Relaxed structures from a DFT study of Sn on Ga's site at the coherent twin boundary on (111) in GaSb (F-43m)

They can include metastable forms and reference structures, such as a clean host or a free molecule. Learned potentials proposed many of the starting structures, and made any amorphous part.

A guest at one site (Ga119Sb120Sn, charge +1), relaxed in r2SCAN:
240
Lattice="13.009 -7.5107 0 0 15.0215 0 0 0 35.4334" pbc="T T T"
Sb 6.504 -3.755 2.633
Sb 10.841 -3.755 2.633
Sb 0 0 2.633
Sb 4.337 0 2.633
Sb 8.673 0 2.63
Sb 2.168 3.756 2.633
Sb 6.505 3.755 2.633
Sb 10.841 3.755 2.633
Sb 0 7.511 2.632
Sb 4.336 7.511 2.63
Sb 8.672 7.511 2.633
Sb 2.168 11.266 2.633
Ga 8.673 -5.007 3.511
Ga 2.169 -1.252 3.511
Ga 6.506 -1.251 3.51
Ga 10.84 -1.251 3.51
Ga 0 2.504 3.511
Ga 4.337 2.504 3.511
Ga 8.673 2.503 3.51
Ga 2.169 6.26 3.51
Ga 6.504 6.26 3.51
Ga 10.841 6.259 3.511
Ga 0 10.014 3.511
Ga 4.337 10.014 3.51
Sb 8.67 -5.006 6.167
Sb 2.168 -1.252 6.167
Sb 6.506 -1.251 6.166
Sb 10.838 -1.25 6.165
Sb -0.001 2.506 6.167
Sb 4.337 2.505 6.167
Sb 8.671 2.501 6.165
Sb 2.169 6.261 6.165
Sb 6.501 6.26 6.165
Sb 10.838 6.258 6.167
Sb -0.001 10.012 6.167
Sb 4.336 10.012 6.166
Ga 10.839 -6.257 7.045
Ga 4.34 -2.505 7.043
Ga 2.169 1.254 7.045
Ga -0.001 5.013 7.043
Ga 8.668 5.006 7.042
Ga 0 12.517 7.045
Ga 8.673 -2.503 7.052
Ga 6.504 1.252 7.052
Ga 10.84 1.253 7.052
Ga 4.335 5.008 7.052
Ga 2.168 8.764 7.052
Ga 6.504 8.763 7.052
Sb 10.828 -6.253 9.724
Sb 4.347 -2.511 9.718
Sb 8.669 -2.501 9.729
Sb 13.007 -2.488 9.718
Sb 2.176 1.258 9.724
Sb 6.504 1.252 9.729
Sb 10.837 1.25 9.728
Sb 4.335 5.01 9.728
Sb 8.657 5 9.718
Sb 13.006 4.996 9.724
Sb 2.167 8.761 9.728
Sb 6.5 8.762 9.729
Ga 13.006 -5 10.566
Ga 10.834 -1.252 10.619
Ga 6.503 -1.249 10.619
Ga 4.342 2.509 10.616
Ga 8.671 2.5 10.619
Ga 13.006 2.493 10.616
Ga 2.169 6.259 10.619
Ga 6.499 6.262 10.619
Ga 10.831 6.256 10.566
Ga 4.332 10.011 10.619
Ga 8.66 10.02 10.616
Ga 2.171 13.766 10.566
Sb 13.007 -4.86 13.225
Sb 2.292 -1.324 13.226
Sb 10.713 6.186 13.226
Sb 8.662 -5.001 13.27
Sb 6.518 -1.256 13.273
Sb 10.836 -1.235 13.273
Sb 4.343 2.509 13.27
Sb 8.658 2.494 13.273
Sb 13.007 2.494 13.27
Sb 2.17 6.275 13.273
Sb 6.487 6.255 13.273
Sb 4.346 10.005 13.273
Sn 13.006 -7.51 14.168
Ga 6.498 -3.752 14.175
Ga 10.795 -3.724 14.184
Ga 4.383 0.022 14.184
Ga 8.67 0.001 14.175
Ga 13.007 -0.005 14.175
Ga 10.833 3.702 14.184
Ga 2.209 3.787 14.184
Ga 6.506 3.758 14.175
Ga 4.334 7.511 14.175
Ga 8.621 7.533 14.184
Ga 2.171 11.214 14.184
Sb 6.505 -3.756 16.826
Sb 10.839 -3.744 16.832
Sb 4.345 -0.004 16.832
Sb 8.672 0 16.826
Sb 10.83 3.749 16.831
Sb 2.168 3.767 16.832
Sb 6.502 3.755 16.826
Sb -0.001 7.513 16.826
Sb 4.335 7.511 16.826
Sb 8.662 7.506 16.832
Sb 2.177 11.26 16.832
Sb -0.001 0 16.98
Ga 10.795 -6.233 17.741
Ga 4.342 -2.507 17.722
Ga 8.665 -2.5 17.72
Ga 10.839 1.244 17.72
Ga 2.211 1.277 17.741
Ga 6.51 1.255 17.72
Ga -0.001 5.015 17.722
Ga 4.341 5.011 17.72
Ga 8.664 5.003 17.722
Ga 2.167 8.755 17.72
Ga 6.496 8.765 17.72
Ga -0.001 12.466 17.741
Sb 10.834 -6.256 20.387
Sb 4.338 -2.505 20.371
Sb 8.672 -2.503 20.37
Sb 2.175 1.255 20.387
Sb 6.506 1.251 20.37
Sb 10.84 1.25 20.37
Sb 0 5.009 20.371
Sb 4.337 5.008 20.37
Sb 8.67 5.005 20.371
Sb 2.169 8.761 20.37
Sb 6.503 8.762 20.37
Sb 0 12.51 20.387
Ga 8.663 -5.002 21.263
Ga 2.172 -1.255 21.258
Ga 6.505 -1.251 21.256
Ga 10.839 -1.252 21.256
Ga -0.001 2.508 21.257
Ga 4.345 2.508 21.263
Ga 8.673 2.502 21.256
Ga 2.169 6.258 21.256
Ga 6.503 6.259 21.256
Ga 10.836 6.256 21.257
Ga -0.001 10.003 21.263
Ga 4.335 10.012 21.256
Sb 8.671 -5.007 23.91
Sb 2.169 -1.253 23.906
Sb 6.505 -1.252 23.905
Sb 10.841 -1.253 23.905
Sb 0.001 2.504 23.906
Sb 4.339 2.504 23.91
Sb 8.674 2.503 23.905
Sb 2.169 6.258 23.905
Sb 6.505 6.258 23.905
Sb 10.841 6.258 23.906
Sb 0.001 10.011 23.91
Sb 4.337 10.013 23.905
Ga 6.503 -3.755 24.795
Ga 10.84 -3.756 24.793
Ga 0 -0.001 24.792
Ga 4.337 -0.001 24.793
Ga 8.673 -0.001 24.793
Ga 2.169 3.755 24.793
Ga 6.507 3.755 24.795
Ga 10.841 3.753 24.793
Ga 0 7.507 24.795
Ga 4.337 7.51 24.793
Ga 8.672 7.51 24.793
Ga 2.169 11.264 24.793
Sb 6.506 -3.756 27.463
Sb 10.843 -3.756 27.462
Sb 0.002 -0.001 27.461
Sb 4.338 -0.001 27.462
Sb 8.675 -0.001 27.461
Sb 2.17 3.755 27.462
Sb 6.507 3.755 27.463
Sb 10.843 3.755 27.462
Sb 0.002 7.509 27.463
Sb 4.338 7.51 27.461
Sb 8.675 7.51 27.462
Sb 2.17 11.265 27.462
Ga 8.675 -5.007 28.347
Ga 2.171 -1.252 28.347
Ga 6.507 -1.252 28.348
Ga 10.843 -1.252 28.348
Ga 0.003 2.503 28.347
Ga 4.339 2.503 28.347
Ga 8.676 2.503 28.348
Ga 2.171 6.259 28.348
Ga 6.507 6.259 28.348
Ga 10.844 6.259 28.347
Ga 0.003 10.014 28.347
Ga 4.339 10.014 28.348
Sb 8.674 -5.008 30.996
Sb 2.17 -1.253 30.997
Sb 6.506 -1.253 30.997
Sb 10.842 -1.253 30.997
Sb 0.002 2.502 30.997
Sb 4.338 2.503 30.996
Sb 8.674 2.503 30.997
Sb 2.17 6.258 30.997
Sb 6.506 6.258 30.997
Sb 10.842 6.258 30.997
Sb 0.001 10.013 30.996
Sb 4.338 10.013 30.997
Ga 10.843 -6.26 31.877
Ga 4.338 -2.504 31.877
Ga 8.675 -2.505 31.877
Ga 2.17 1.251 31.877
Ga 6.506 1.251 31.877
Ga 10.843 1.251 31.877
Ga 0.002 5.006 31.877
Ga 4.338 5.006 31.877
Ga 8.675 5.007 31.877
Ga 2.17 8.762 31.877
Ga 6.507 8.762 31.877
Ga 0.002 12.517 31.877
Sb 10.842 -6.26 34.531
Sb 4.337 -2.504 34.531
Sb 8.674 -2.504 34.53
Sb 2.169 1.251 34.531
Sb 6.505 1.251 34.53
Sb 10.842 1.251 34.53
Sb 0.001 5.007 34.531
Sb 4.337 5.006 34.53
Sb 8.674 5.007 34.531
Sb 2.169 8.762 34.53
Sb 6.506 8.762 34.53
Sb 0.001 12.517 34.531
Ga 6.506 -3.756 35.411
Ga 10.842 -3.756 35.411
Ga 0.001 0 35.411
Ga 4.338 0 35.411
Ga 8.674 0 35.409
Ga 2.17 3.755 35.411
Ga 6.506 3.755 35.411
Ga 10.842 3.755 35.411
Ga 0.001 7.511 35.41
Ga 4.338 7.511 35.409
Ga 8.674 7.511 35.411
Ga 2.17 11.266 35.411

A guest at one site (Ga119Sb120Sn, charge +1), relaxed in r2SCAN:
240
Lattice="13.009 -7.5107 0 0 15.0215 0 0 0 35.4334" pbc="T T T"
Ga 6.508 -3.758 -0.003
Ga 10.835 -3.701 0.006
Ga 4.385 -0.022 0.006
Ga 8.673 0 -0.003
Ga 10.798 3.724 0.006
Ga 2.174 3.808 0.006
Ga 6.501 3.754 -0.003
Ga 0 7.516 -0.003
Ga 4.336 7.511 -0.003
Ga 8.624 7.489 0.006
Ga 2.212 11.235 0.006
Sb 6.502 -3.754 2.648
Sb 8.672 0 2.649
Sb 6.506 3.757 2.648
Sb 0 7.509 2.648
Sb 4.336 7.511 2.649
Sb 10.831 -3.749 2.654
Sb 4.346 0.005 2.654
Sb 10.84 3.744 2.654
Sb 2.177 3.762 2.654
Sb 8.662 7.516 2.654
Sb 2.169 11.255 2.654
Sb 0 0 2.802
Ga 8.666 -5.003 3.544
Ga 6.512 -1.254 3.542
Ga 10.841 -1.244 3.542
Ga 4.344 2.508 3.544
Ga 8.667 2.5 3.543
Ga 2.169 6.267 3.542
Ga 6.498 6.256 3.542
Ga 0 10.007 3.544
Ga 4.343 10.011 3.542
Ga 2.213 -1.278 3.562
Ga 0 2.556 3.563
Ga 10.796 6.234 3.562
Sb 8.67 -5.006 6.191
Sb 2.175 -1.255 6.207
Sb 6.506 -1.252 6.191
Sb 10.84 -1.25 6.191
Sb 0 2.511 6.207
Sb 4.339 2.505 6.191
Sb 8.672 2.503 6.191
Sb 2.169 6.26 6.191
Sb 6.503 6.259 6.191
Sb 10.834 6.255 6.207
Sb 0 10.012 6.191
Sb 4.337 10.013 6.191
Ga 10.837 -6.256 7.082
Ga 4.346 -2.508 7.088
Ga 8.674 -2.502 7.082
Ga 2.173 1.255 7.082
Ga 6.506 1.251 7.082
Ga 10.84 1.252 7.082
Ga 0 5.018 7.088
Ga 4.336 5.009 7.082
Ga 8.664 5.002 7.088
Ga 2.17 8.763 7.081
Ga 6.504 8.762 7.081
Ga 0 12.513 7.082
Sb 10.84 -6.259 9.75
Sb 8.673 -2.504 9.749
Sb 2.168 1.252 9.75
Sb 6.504 1.251 9.749
Sb 10.84 1.252 9.749
Sb 4.335 5.007 9.749
Sb 2.168 8.763 9.749
Sb 6.504 8.762 9.749
Sb 0 12.517 9.75
Sb 4.338 -2.505 9.753
Sb -0.001 5.01 9.753
Sb 8.67 5.006 9.753
Ga 8.671 -5.007 10.636
Ga 2.168 -1.253 10.636
Ga 6.505 -1.252 10.637
Ga 10.839 -1.251 10.637
Ga -0.001 2.504 10.636
Ga 4.336 2.503 10.636
Ga 8.671 2.502 10.637
Ga 2.168 6.26 10.637
Ga 6.502 6.259 10.637
Ga 10.839 6.258 10.636
Ga -0.001 10.013 10.636
Ga 4.336 10.012 10.637
Sb 8.673 -5.007 13.284
Sb 2.169 -1.252 13.284
Sb 6.506 -1.251 13.286
Sb 10.841 -1.251 13.286
Sb 0 2.504 13.284
Sb 4.337 2.504 13.284
Sb 8.673 2.503 13.286
Sb 2.169 6.26 13.286
Sb 6.504 6.259 13.286
Sb 10.841 6.259 13.284
Sb 0 10.014 13.284
Sb 4.337 10.014 13.286
Ga 6.504 -3.756 14.166
Ga 10.841 -3.755 14.166
Ga 0 0 14.166
Ga 4.336 0 14.166
Ga 8.673 0 14.168
Ga 2.168 3.755 14.166
Ga 6.504 3.755 14.166
Ga 10.841 3.755 14.166
Ga 0 7.511 14.166
Ga 4.336 7.511 14.168
Ga 8.672 7.511 14.166
Ga 2.168 11.266 14.166
Sb 6.505 -3.755 16.818
Sb 10.841 -3.755 16.818
Sb 0.001 0 16.818
Sb 4.337 0 16.818
Sb 8.673 0 16.82
Sb 2.169 3.755 16.818
Sb 6.505 3.755 16.818
Sb 10.841 3.755 16.818
Sb 0.001 7.511 16.818
Sb 4.337 7.511 16.82
Sb 8.673 7.511 16.818
Sb 2.169 11.266 16.818
Ga 10.841 -6.259 17.699
Ga 4.336 -2.504 17.699
Ga 8.673 -2.504 17.699
Ga 2.168 1.252 17.699
Ga 6.504 1.252 17.699
Ga 10.841 1.252 17.699
Ga 0 5.007 17.699
Ga 4.336 5.007 17.699
Ga 8.673 5.007 17.699
Ga 2.168 8.762 17.699
Ga 6.505 8.762 17.699
Ga 0 12.518 17.699
Sb 10.841 -6.259 20.353
Sb 4.337 -2.504 20.353
Sb 8.673 -2.504 20.353
Sb 2.169 1.252 20.353
Sb 6.505 1.252 20.353
Sb 10.842 1.252 20.353
Sb 0.001 5.007 20.353
Sb 4.337 5.007 20.353
Sb 8.673 5.007 20.353
Sb 2.168 8.762 20.353
Sb 6.505 8.763 20.353
Sb 0.001 12.518 20.353
Ga 8.673 -5.008 21.233
Ga 2.168 -1.252 21.233
Ga 6.505 -1.252 21.232
Ga 10.841 -1.252 21.232
Ga 0 2.503 21.233
Ga 4.336 2.503 21.233
Ga 8.673 2.503 21.232
Ga 2.168 6.258 21.232
Ga 6.504 6.259 21.232
Ga 10.841 6.259 21.233
Ga 0 10.014 21.233
Ga 4.336 10.014 21.232
Sb 8.673 -5.007 23.887
Sb 2.169 -1.252 23.887
Sb 6.505 -1.251 23.886
Sb 10.841 -1.252 23.886
Sb 0.001 2.504 23.887
Sb 4.337 2.504 23.887
Sb 8.674 2.503 23.886
Sb 2.169 6.259 23.886
Sb 6.505 6.259 23.886
Sb 10.841 6.259 23.887
Sb 0.001 10.014 23.887
Sb 4.337 10.014 23.886
Ga 6.503 -3.755 24.768
Ga 10.841 -3.756 24.769
Ga 0 -0.001 24.769
Ga 4.337 -0.001 24.769
Ga 8.673 -0.001 24.77
Ga 2.168 3.755 24.769
Ga 6.506 3.756 24.768
Ga 10.841 3.754 24.769
Ga 0 7.509 24.768
Ga 4.336 7.51 24.77
Ga 8.672 7.51 24.769
Ga 2.168 11.265 24.769
Sb 6.502 -3.753 27.442
Sb 10.841 -3.754 27.444
Sb 0.001 0 27.445
Sb 4.339 0 27.444
Sb 8.674 0 27.445
Sb 2.17 3.757 27.444
Sb 6.509 3.757 27.442
Sb 10.841 3.754 27.444
Sb 0.001 7.507 27.442
Sb 4.337 7.511 27.445
Sb 8.672 7.511 27.444
Sb 2.17 11.264 27.444
Ga 8.67 -5.004 28.32
Ga 2.171 -1.252 28.322
Ga 6.507 -1.251 28.329
Ga 10.842 -1.251 28.329
Ga 0.002 2.505 28.322
Ga 4.342 2.506 28.32
Ga 8.674 2.503 28.33
Ga 2.17 6.26 28.329
Ga 6.505 6.26 28.33
Ga 10.841 6.259 28.322
Ga 0.002 10.01 28.32
Ga 4.338 10.014 28.329
Sb 8.659 -5 30.974
Sb 2.178 -1.258 30.979
Sb 6.507 -1.251 30.985
Sb 10.839 -1.251 30.985
Sb 0 2.515 30.979
Sb 4.35 2.511 30.974
Sb 8.672 2.501 30.985
Sb 2.17 6.26 30.985
Sb 6.503 6.259 30.985
Sb 10.831 6.253 30.979
Sb 0 9.998 30.974
Sb 4.337 10.012 30.985
Ga 10.835 -6.255 31.817
Ga 2.175 1.256 31.816
Ga 0.001 12.511 31.817
Ga 4.346 -2.509 31.868
Ga 8.674 -2.5 31.87
Ga 6.507 1.249 31.87
Ga 10.838 1.251 31.871
Ga 0.001 5.018 31.868
Ga 4.336 5.011 31.871
Ga 8.664 5.002 31.868
Ga 2.172 8.762 31.87
Ga 6.503 8.76 31.87
Sb 10.714 -6.185 34.48
Sb 4.345 -2.508 34.525
Sb 8.66 -2.493 34.528
Sb 10.837 1.236 34.528
Sb 2.294 1.324 34.48
Sb 6.519 1.257 34.528
Sb 0 5.017 34.525
Sb 4.348 5.017 34.528
Sb 8.664 5.002 34.525
Sb 2.171 8.747 34.528
Sb 6.489 8.768 34.528
Sb 0 12.372 34.48
Sn -0.001 0 35.424
